Relaxed surfaces of TeNa2Br6 (R-3)

Miller indices refer to the conventional cell with roughly a = 7.2 Å, c = 18.7 Å. A slab's termination, or an adsorbate's site, needn't be the most stable one. Unless it was free, the lattice is the bulk crystal's, which may come from another functional.

A (0001) slab (18 Br, 6 Na and 3 Te atoms), relaxed in r2SCAN+rVV10:
27
Lattice="7.2195 0 0 -3.6098 6.2523 0 0 0 30.3739" pbc="T T F"
Br -1.068 1.965 7.44
Br 2.442 4.345 7.44
Br -1.374 6.195 7.44
Na 3.61 2.084 8.929
Te 0 0 9.005
Na 0 4.168 9.11
Br 4.991 0.066 10.585
Br 1.171 1.897 10.585
Br 4.667 4.29 10.585
Br -1.218 2.292 13.62
Br 2.234 4.052 13.62
Br -1.016 6.161 13.62
Na 0 0 15.02
Te 0 4.168 15.187
Na 3.61 2.084 15.354
Br 1.016 2.175 16.754
Br -2.234 4.285 16.754
Br 1.218 6.045 16.754
Br 2.439 0.187 19.789
Br 5.838 2.018 19.789
Br 2.553 4.047 19.789
Na 0 4.168 21.264
Na 0 0 21.445
Te 3.61 2.084 21.369
Br 4.678 0.119 22.934
Br 1.374 2.141 22.934
Br 4.777 3.992 22.934

A (10-17) slab (30 Br, 10 Na and 5 Te atoms), relaxed in r2SCAN+rVV10:
45
Lattice="7.2195 0 0 -3.6098 15.8453 0 0 0 28.9844" pbc="T T F"
Br -2.285 14.716 7.553
Br 5.068 0.567 8.124
Br 1.115 2.466 8.947
Na 0.07 14.061 9.099
Te 0.063 0.01 9.634
Br 4.806 4.669 9.836
Na 3.655 2.005 10.316
Br 2.616 13.467 10.302
Br 1.39 6.342 10.558
Br -1.357 15.386 11.209
Na 0.02 3.813 11.314
Br 4.686 8.229 11.365
Br 6.042 1.184 11.807
Te 3.627 5.784 12.027
Br 1.176 10.402 12.288
Br 2.586 3.373 12.721
Na 0.01 7.718 12.759
Br -2.234 12.057 13.021
Br 5.85 5.228 13.507
Na 3.615 9.547 13.78
Br 1.038 13.947 13.825
Br 2.437 6.897 14.22
Te 0 11.513 14.492
Br 1.173 0.284 14.764
Br -1.038 9.079 15.159
Na 3.605 13.479 15.204
Br 4.979 1.953 15.477
Br 2.234 10.969 15.963
Na -0.01 15.308 16.226
Br 1.024 3.807 16.264
Br -1.176 12.623 16.697
Te -0.017 1.396 16.958
Br 4.788 5.996 17.177
Br 2.534 14.796 17.619
Na 3.59 3.368 17.671
Br 1.357 7.64 17.775
Br 2.219 0.839 18.426
Na -0.045 5.176 18.668
Br 4.604 9.559 18.682
Br 6.023 2.511 19.149
Te 3.547 7.171 19.35
Na -0.07 8.965 19.885
Br 2.494 4.714 20.038
Br -1.458 6.613 20.861
Br 2.285 8.309 21.431

A (01-15) slab (24 Br, 8 Na and 4 Te atoms), relaxed in r2SCAN+rVV10:
36
Lattice="7.2195 0 0 3.6098 12.1174 0 0 0 29.1692" pbc="T T F"
Br 6.079 10.383 7.529
Br 9.419 8.573 8.45
Na 3.605 11.062 8.832
Br 6.018 7.001 9.414
Te 7.209 9.468 9.803
Br 8.41 11.843 10.188
Br 2.533 4.93 10.6
Na 3.597 7.676 10.93
Br 5.009 10.285 11.208
Br 5.845 3.197 11.659
Na 7.204 5.823 11.808
Br 8.293 8.53 12.156
Br 2.403 1.637 12.605
Te 3.592 4.069 12.967
Br 4.775 6.495 13.355
Br 9.797 11.727 13.84
Na 7.211 2.364 14.155
Br 8.596 4.961 14.269
Br 5.843 9.963 14.9
Na 3.618 0.443 15.014
Br 4.642 3.197 15.329
Br 9.664 8.429 15.814
Te 3.628 10.855 16.202
Br 1.206 1.17 16.564
Br 6.146 6.394 17.013
Na 7.235 9.101 17.362
Br 8.594 11.727 17.51
Br 2.21 4.639 17.961
Na 3.623 7.248 18.239
Br 4.686 9.994 18.569
Br 6.029 3.081 18.981
Te 7.23 5.456 19.366
Br 8.421 7.923 19.755
Na 3.615 3.862 20.338
Br 5.02 6.351 20.719
Br 8.36 4.542 21.64

A (10-14) slab (18 Br, 6 Na and 3 Te atoms), relaxed in r2SCAN+rVV10:
27
Lattice="7.2195 0 0 0 10.3798 0 0 0 27.0738" pbc="T T F"
Br 1.322 9.777 7.512
Br 5.05 0.907 8.474
Na 3.669 8.768 8.869
Br 1.101 2.564 9.745
Te 0.053 0.002 9.807
Br 6.22 7.907 9.886
Na 3.64 1.77 10.954
Br 4.8 4.476 11.135
Br 2.234 9.55 11.227
Br 6.027 0.605 12.193
Br 1.373 5.886 12.233
Na 0.013 3.258 12.39
Te 3.61 5.021 13.537
Br 4.633 7.549 13.453
Br 2.587 2.494 13.621
Na 7.207 6.785 14.684
Br 5.847 4.157 14.84
Br 1.192 9.437 14.881
Br 4.986 0.493 15.846
Br 2.42 5.567 15.939
Na 3.58 8.273 16.12
Br 0.999 2.136 17.188
Br 6.118 7.479 17.329
Te 7.167 10.041 17.267
Na 3.551 1.274 18.205
Br 2.169 9.136 18.599
Br 5.897 0.265 19.562

A (0001) slab (24 Br, 8 Na and 4 Te atoms), relaxed in r2SCAN+rVV10 with the first 12 atoms held:
36
Lattice="7.2195 0 0 -3.6098 6.2523 0 0 0 36.5581" pbc="T T F"
Na 0 0 15.021
Te 0 4.168 15.187
Na 3.61 2.084 15.353
Br 1.024 2.172 16.78
Br -2.24 4.28 16.78
Br 1.217 6.052 16.78
Br 2.393 0.2 19.778
Br 5.85 1.973 19.778
Br 2.586 4.08 19.778
Na 0 4.168 21.205
Te 3.61 2.084 21.371
Na 0 0 21.537
Br -1.068 1.965 7.44
Br 2.442 4.345 7.44
Br -1.374 6.195 7.44
Na 3.61 2.084 8.929
Te 0 0 9.005
Na 0 4.168 9.11
Br 4.991 0.066 10.585
Br 1.171 1.897 10.585
Br 4.667 4.29 10.585
Br -1.218 2.292 13.62
Br 2.234 4.052 13.62
Br -1.016 6.161 13.62
Br 4.626 0.091 22.938
Br 1.376 2.201 22.938
Br 4.828 3.961 22.938
Br -1.057 1.963 25.974
Br 2.439 4.356 25.974
Br -1.382 6.186 25.974
Na 3.61 2.084 27.448
Te 0 0 27.553
Na 0 4.168 27.629
Br 4.984 0.057 29.118
Br 1.168 1.907 29.118
Br 4.678 4.287 29.118
